Relaxed crystal structures

Cu5AgP2 (P4/mmm), relaxed in r2SCAN+rVV10:
{"group": "P4/mmm", "cell": {"a": 3.708, "c": 7.356}, "sites": [["Cu", "1a", 0, 0, 0], ["Cu", "4i", 0, 0.5, 0.2312], ["Ag", "1d", 0.5, 0.5, 0.5], ["P", "1b", 0, 0, 0.5], ["P", "1c", 0.5, 0.5, 0]]}

Cu5AgP2 (P31m), relaxed in r2SCAN+rVV10:
{"group": "P31m", "cell": {"a": 6.839, "c": 7.733}, "sites": [["Cu", "1a", 0, 0, 0.31], ["Cu", "1a", 0, 0, 0.8525], ["Cu", "2b", "1/3", "2/3", 0.1699], ["Cu", "2b", "1/3", "2/3", 0.6915], ["Cu", "3c", 0.2888, 0, 0.0703], ["Cu", "3c", 0.777, 0, 0.5839], ["Ag", "3c", 0.4145, 0, 0.4335], ["Cu", "3c", 0.6308, 0, 0.9053], ["P", "3c", 0.3305, 0, 0.7637], ["P", "3c", 0.6765, 0, 0.2099]]}

Cu5AgP2 (P4/nmm), relaxed in r2SCAN+rVV10:
{"group": "P4/nmm", "origin": 1, "cell": {"a": 3.866, "c": 14.517}, "sites": [["Cu", "2a", 0, 0, 0], ["Cu", "4f", 0, 0, 0.1853], ["Cu", "4f", 0, 0, 0.3665], ["P", "2c", 0, 0.5, 0.0927], ["P", "2c", 0, 0.5, 0.721], ["Ag", "2c", 0, 0.5, 0.4999]]}

Cu5AgP2 (P4mm), relaxed in r2SCAN+rVV10:
{"group": "P4mm", "cell": {"a": 3.862, "c": 72.573}, "sites": [["Cu", "2c", 0.5, 0, 0.0005], ["Cu", "2c", 0.5, 0, 0.0368], ["Cu", "2c", 0.5, 0, 0.074], ["Cu", "2c", 0.5, 0, 0.111], ["Cu", "2c", 0.5, 0, 0.1481], ["Cu", "2c", 0.5, 0, 0.1852], ["Cu", "2c", 0.5, 0, 0.2223], ["Cu", "2c", 0.5, 0, 0.2593], ["Cu", "2c", 0.5, 0, 0.2965], ["Cu", "2c", 0.5, 0, 0.3335], ["Cu", "2c", 0.5, 0, 0.3707], ["Cu", "2c", 0.5, 0, 0.4078], ["Cu", "2c", 0.5, 0, 0.4449], ["Cu", "2c", 0.5, 0, 0.482], ["Cu", "2c", 0.5, 0, 0.5191], ["Cu", "2c", 0.5, 0, 0.5562], ["Cu", "2c", 0.5, 0, 0.5933], ["Cu", "2c", 0.5, 0, 0.6305], ["Cu", "2c", 0.5, 0, 0.6676], ["Cu", "2c", 0.5, 0, 0.7047], ["Cu", "2c", 0.5, 0, 0.7413], ["P", "1a", 0, 0, 0.018], ["P", "1b", 0.5, 0.5, 0.0553], ["P", "1a", 0, 0, 0.0925], ["P", "1b", 0.5, 0.5, 0.1296], ["P", "1a", 0, 0, 0.1666], ["P", "1b", 0.5, 0.5, 0.2037], ["P", "1a", 0, 0, 0.2408], ["P", "1b", 0.5, 0.5, 0.2779], ["P", "1a", 0, 0, 0.315], ["P", "1b", 0.5, 0.5, 0.3521], ["P", "1a", 0, 0, 0.3892], ["P", "1b", 0.5, 0.5, 0.4263], ["P", "1a", 0, 0, 0.4634], ["P", "1b", 0.5, 0.5, 0.5006], ["P", "1a", 0, 0, 0.5377], ["P", "1b", 0.5, 0.5, 0.5748], ["P", "1a", 0, 0, 0.6119], ["P", "1b", 0.5, 0.5, 0.649], ["P", "1a", 0, 0, 0.6862], ["P", "1b", 0.5, 0.5, 0.7237], ["Cu", "1a", 0, 0, 0.7635], ["Cu", "1b", 0.5, 0.5, 0.763], ["Cu", "2c", 0.5, 0, 0.7844], ["Cu", "1a", 0, 0, 0.8057], ["Cu", "1b", 0.5, 0.5, 0.8056], ["Cu", "2c", 0.5, 0, 0.8269], ["Ag", "1a", 0, 0, 0.853], ["Ag", "1b", 0.5, 0.5, 0.8529], ["Ag", "2c", 0.5, 0, 0.8831], ["Ag", "1a", 0, 0, 0.9135], ["Ag", "1b", 0.5, 0.5, 0.9132], ["Ag", "2c", 0.5, 0, 0.9435], ["Ag", "1a", 0, 0, 0.9737], ["Ag", "1b", 0.5, 0.5, 0.9738]]}

Cu5AgP2 (R3m), relaxed in r2SCAN+rVV10:
{"group": "R3m", "cell": {"a": 3.817, "c": 27.381}, "sites": [["Cu", "3a", 0, 0, 0.1935], ["Cu", "3a", 0, 0, 0.9116], ["Cu", "3a", 0, 0, 0.6362], ["Cu", "3a", 0, 0, 0.3607], ["Cu", "3a", 0, 0, 0.0844], ["P", "3a", 0, 0, 0.275], ["P", "3a", 0, 0, 0.722], ["Ag", "3a", 0, 0, 0.8129]]}

Cu5AgP2 (P4/nmm), relaxed in r2SCAN+rVV10:
{"group": "P4/nmm", "origin": 1, "cell": {"a": 3.864, "c": 72.508}, "sites": [["Cu", "2a", 0, 0, 0], ["Cu", "4f", 0, 0, 0.0371], ["Cu", "4f", 0, 0, 0.0742], ["Cu", "4f", 0, 0, 0.1114], ["Cu", "4f", 0, 0, 0.1485], ["Cu", "4f", 0, 0, 0.1856], ["Cu", "4f", 0, 0, 0.2227], ["Cu", "4f", 0, 0, 0.2599], ["Cu", "4f", 0, 0, 0.2969], ["Cu", "4f", 0, 0, 0.3341], ["Cu", "4f", 0, 0, 0.3706], ["P", "2c", 0, 0.5, 0.0186], ["P", "2c", 0, 0.5, 0.9443], ["P", "2c", 0, 0.5, 0.0928], ["P", "2c", 0, 0.5, 0.8701], ["P", "2c", 0, 0.5, 0.1671], ["P", "2c", 0, 0.5, 0.7958], ["P", "2c", 0, 0.5, 0.2412], ["P", "2c", 0, 0.5, 0.7216], ["P", "2c", 0, 0.5, 0.3156], ["P", "2c", 0, 0.5, 0.6471], ["Cu", "2c", 0, 0.5, 0.3928], ["Cu", "2c", 0, 0.5, 0.6077], ["Cu", "4f", 0, 0, 0.4137], ["Ag", "2c", 0, 0.5, 0.4397], ["Ag", "2c", 0, 0.5, 0.5605], ["Ag", "4f", 0, 0, 0.4698], ["Ag", "2c", 0, 0.5, 0.5001]]}

Cu5AgP2 (P-4), relaxed in r2SCAN+rVV10:
{"group": "P-4", "cell": {"a": 8.897, "c": 5.329}, "sites": [["Ag", "4h", 0.0833, 0.1342, 0.1925], ["Cu", "4h", 0.582, 0.6167, 0.6894], ["Cu", "4h", 0.3677, 0.0456, 1.0334], ["Cu", "4h", 0.8647, 0.5505, 0.3814], ["Cu", "4h", 0.1506, 0.2301, 0.7057], ["Cu", "4h", 0.6398, 0.707, 0.2581], ["P", "4h", 0.3087, 0.0756, 0.496], ["P", "4h", 0.7817, 0.569, 0.9715]]}

Cu3P (I-4), relaxed in r2SCAN+rVV10:
{"group": "I-4", "cell": {"a": 8.749, "c": 5.153}, "sites": [["Cu", "8g", 0.0462, 0.1457, 0.2039], ["Cu", "8g", 0.086, 0.6153, 0.0527], ["Cu", "8g", 0.1476, 0.7174, 0.4996], ["P", "8g", 0.0641, 0.2093, 0.7416]]}

Cu5AgP2 (P4/nmm), relaxed in r2SCAN+rVV10:
{"group": "P4/nmm", "origin": 2, "cell": {"a": 3.861, "c": 43.587}, "sites": [["Cu", "2a", 0.75, 0.25, 0], ["Cu", "2c", 0.25, 0.25, 0.406], ["Cu", "2c", 0.25, 0.25, 0.5934], ["Cu", "4f", 0.75, 0.25, 0.0618], ["Cu", "4f", 0.75, 0.25, 0.1235], ["Cu", "4f", 0.75, 0.25, 0.1853], ["Cu", "4f", 0.75, 0.25, 0.247], ["Cu", "4f", 0.75, 0.25, 0.3089], ["Cu", "4f", 0.75, 0.25, 0.3696], ["Ag", "2c", 0.25, 0.25, 0.4996], ["Ag", "4f", 0.75, 0.25, 0.4497], ["P", "2c", 0.25, 0.25, 0.0927], ["P", "2c", 0.25, 0.25, 0.2161], ["P", "2c", 0.25, 0.25, 0.3402], ["P", "2c", 0.25, 0.25, 0.722], ["P", "2c", 0.25, 0.25, 0.8456], ["P", "2c", 0.25, 0.25, 0.9691]]}
